Relaxed point defects in Ag3Ge2Sn3P6 (I-43m)

Each is one defect in a periodic cell, named by the atoms that it adds and removes. Nearby atoms may have rearranged, and its site needn't be the most stable one. Unless it was free, the lattice is the bulk crystal's, which may come from another functional.

One Ag vacancy (Ag17Ge12P36Sn18), relaxed in r2SCAN:
83
Lattice="0 -10.7759 0 0 0 10.7759 -16.1638 16.1638 -16.1638" pbc="T T T"
P -14.796 14.759 -12.415
P -14.503 9.478 -12.169
Sn -13.482 5.387 -10.776
Sn -16.139 8.112 -10.817
Ag -12.815 10.779 -10.781
Sn -16.139 13.439 -10.733
Ag -10.716 2.031 -10.607
P -12.152 3.747 -9.38
P -14.502 12.072 -9.382
P -14.793 6.794 -9.137
Ag -10.886 10.587 -8.757
Ge -13.138 8.388 -8.288
Sn -10.802 5.429 -8.049
Ge -13.777 13.71 -7.732
P -9.415 9.411 -7.043
P -12.093 12.09 -7.043
P -9.123 4.052 -6.749
P -12.476 6.689 -6.651
P -14.83 9.048 -6.652
Ag -15.691 14.488 -5.751
Sn -8.082 -0.001 -5.388
Sn -10.779 2.71 -5.383
Ag -7.418 5.39 -5.392
Sn -10.779 8.064 -5.392
Sn -13.476 10.776 -5.387
Ag -5.357 -3.37 -5.299
Ag -15.687 7.057 -5.023
P -12.476 4.085 -4.123
P -14.831 12.502 -4.122
P -6.747 -1.658 -4.018
P -9.122 6.722 -4.028
P -9.413 1.364 -3.733
P -12.092 9.461 -3.732
Ag -5.424 5.295 -3.356
Ge -7.776 3.011 -2.965
Ge -13.776 7.84 -3.044
Sn -5.381 -0.001 -2.685
Sn -10.801 5.345 -2.726
Ge -13.141 2.387 -2.484
Ge -8.385 8.351 -2.366
Ag -10.875 0.181 -2.019
P -3.996 -6.744 -1.652
P -6.716 6.714 -1.653
P -12.151 7.026 -1.396
P -3.706 -1.337 -1.34
P -7.032 1.351 -1.328
P -9.448 3.721 -1.321
Ag -10.717 8.743 -0.169
Sn -2.622 -5.389 0
Sn -5.36 -2.701 -0.006
Ag -8.763 0 0.004
Ag -1.977 0.006 -0.004
Sn -5.36 2.699 0.007
Sn -8.09 5.387 0.001
P -1.269 -7.083 1.312
P -7.032 -1.353 1.331
P -3.706 1.336 1.34
P -9.449 7.053 1.322
P -3.995 -4.032 1.653
P -6.715 4.062 1.654
Ag -0.272 -0.433 2.101
Ge -8.384 2.423 2.365
Ge -2.385 -2.371 2.467
Sn -0.005 -5.342 2.637
Sn -5.38 -0.001 2.686
Ge -2.937 -7.787 2.975
Ge -7.779 7.763 2.967
Ag -5.415 -5.301 3.356
P -1.315 1.316 3.722
P -6.746 1.656 4.018
P -1.645 -4.048 4.068
P -4.065 -1.655 4.074
Ag -5.358 3.368 5.301
Ag -3.367 -5.388 5.392
Sn -2.684 0 5.389
P -1.645 -6.731 6.711
P -4.065 1.654 6.704
P -1.314 -1.317 7.055
Ge -2.936 -2.989 7.801
Sn -0.004 -5.436 8.14
Ge -2.387 2.368 8.314
Ag -0.261 -10.35 8.674
P -1.269 -3.694 9.464
